Relaxed point defects in BaAg3ZnTa3O12 (R-3)

Each is one defect in a periodic cell, named by the atoms that it adds and removes. Nearby atoms may have rearranged, and its site needn't be the most stable one. Unless it was free, the lattice is the bulk crystal's, which may come from another functional.

One O vacancy (Ag12Ba4O47Ta12Zn4, net moment 5.9 μB), relaxed in r2SCAN:
79
Lattice="0 -6.4545 9.0233 -5.5898 3.2273 9.0233 0 0 -27.07" pbc="T T T"
Zn -0.112 -0.184 -23.577
O -2.729 0.237 -20.701
Ba -0.005 -0.017 -20.291
O -1.661 -2.237 -19.846
Ta -2.845 1.59 -19.255
O -1.757 0.403 -18.14
Ag -2.791 -1.578 -18.022
O -1.115 -4 -17.604
Zn -0.022 0.012 -16.912
O -4.982 1.627 -15.915
O -1.193 -1.164 -15.712
Ta -2.733 -1.582 -14.715
O -2.722 0.31 -13.958
Ag -2.768 -4.835 -13.557
O -0.313 -4.794 -13.557
O -4.387 -1.868 -13.609
O -1.548 -2.242 -13.215
Ta -0.047 -3.246 -12.419
O -4.481 0.677 -11.635
Ag -2.925 -1.576 -11.378
O -1.698 0.407 -11.401
O -3.954 -3.629 -11.19
O -1.188 -3.989 -10.984
Ta -5.578 0.006 -10.091
O -4.064 -1.027 -9.225
O -5.182 1.566 -9.099
O -1.081 -1.182 -9.049
O -2.885 -3.464 -8.616
Ta -2.533 -1.582 -8.089
O -2.757 0.154 -7.104
Ag -2.781 -4.823 -6.773
O -0.591 -4.754 -6.682
Ag -5.564 -0.113 -6.733
O -1.606 -2.22 -6.48
Ta -2.822 1.535 -5.614
O -4.433 0.744 -4.904
O -1.647 0.456 -4.576
Ba -0.003 -6.447 -4.533
O -3.946 -3.686 -4.46
Ag -2.805 -1.64 -4.534
O -1.124 -3.928 -4.119
Ta -2.774 -4.81 -3.383
Zn -0.028 0.006 -3.369
O -4.013 -0.992 -2.589
O -5 1.544 -2.384
Ag -0.036 -3.195 -2.258
Ag -2.809 1.59 -2.241
O -1.167 -1.33 -2.116
O -2.869 -3.474 -1.918
Ta -2.855 -1.608 -1.141
O -2.749 0.286 -0.395
O -4.347 -2.09 -0.057
Ag -5.579 -0.136 0.013
Ba -0.023 -0.02 -0.022
Ag -2.838 -4.764 0.065
O -0.463 -4.765 0.113
O -1.605 -2.2 0.453
Ta -0.037 -3.229 1.137
O -4.43 0.771 1.908
O -1.681 0.346 2.184
Ag -2.782 -1.613 2.263
O -3.791 -3.559 2.377
O -1.079 -3.935 2.691
Ta -5.542 0.031 3.385
O -3.969 -1.007 4.089
O -5.191 1.574 4.425
O -1.18 -1.405 4.645
O -2.891 -3.535 4.97
Ta -2.807 -1.67 5.686
O -4.467 -1.876 6.653
O -0.612 -4.775 6.896
Zn -5.543 -3.137 7.825
O -4.493 0.729 8.597
O -3.843 -3.577 9.107
Ta -2.79 -4.815 10.161
O -3.963 -0.976 10.861
Ba -5.542 -3.181 11.333
O -2.849 -3.453 11.643
Ag -5.575 -0.061 13.576
